Relaxed crystal structures

Ca2NiN2 (I4/mmm), relaxed in PBE:
{"group": "I4/mmm", "cell": {"a": 3.579, "c": 12.109}, "sites": [["Ca", "4e", 0, 0, 0.3481], ["Ni", "2a", 0, 0, 0], ["N", "4e", 0, 0, 0.1451]]}

Li5NiN2 (P-3m1), relaxed in PBE:
{"group": "P-3m1", "cell": {"a": 3.699, "c": 7.407}, "sites": [["Ni", "1a", 0, 0, 0], ["Li", "1b", 0, 0, 0.5], ["N", "2c", 0, 0, 0.2441], ["Li", "2d", "1/3", "2/3", 0.1832], ["Li", "2d", "1/3", "2/3", 0.7457]]}

ScNiBN (P4/nmm), relaxed in PBE:
{"group": "P4/nmm", "origin": 2, "cell": {"a": 3.341, "c": 7.319}, "sites": [["Ni", "2a", 0.75, 0.25, 0], ["B", "2c", 0.25, 0.25, 0.169], ["N", "2c", 0.25, 0.25, 0.3663], ["Sc", "2c", 0.25, 0.25, 0.6582]]}

NiSc4BN4 (P4/nmm), relaxed in PBE:
{"group": "P4/nmm", "origin": 2, "cell": {"a": 3.244, "c": 20.9}, "sites": [["Ni", "2a", 0.75, 0.25, 0], ["B", "2c", 0.25, 0.25, 0.0606], ["N", "2c", 0.25, 0.25, 0.1298], ["Sc", "2c", 0.25, 0.25, 0.2344], ["N", "2c", 0.25, 0.25, 0.3395], ["Sc", "2c", 0.25, 0.25, 0.4468], ["N", "2c", 0.25, 0.25, 0.5536], ["Sc", "2c", 0.25, 0.25, 0.6597], ["N", "2c", 0.25, 0.25, 0.7687], ["Sc", "2c", 0.25, 0.25, 0.8742]]}

NiV5N4 (P-6m2), relaxed in PBE:
{"group": "P-6m2", "cell": {"a": 2.758, "c": 14.351}, "sites": [["V", "1a", 0, 0, 0], ["N", "2h", "1/3", "2/3", 0.0912], ["V", "2g", 0, 0, 0.1841], ["N", "2h", "1/3", "2/3", 0.2727], ["V", "2i", "2/3", "1/3", 0.3586], ["Ni", "1b", 0, 0, 0.5]]}

NiTi4N3 (P63/mmc), relaxed in PBE:
{"group": "P6_3/mmc", "cell": {"a": 2.982, "c": 22.431}, "sites": [["N", "2a", 0, 0, 0], ["Ti", "4f", "1/3", "2/3", 0.0559], ["N", "4f", "2/3", "1/3", 0.1106], ["Ti", "4e", 0, 0, 0.1626], ["Ni", "2c", "1/3", "2/3", 0.25]]}
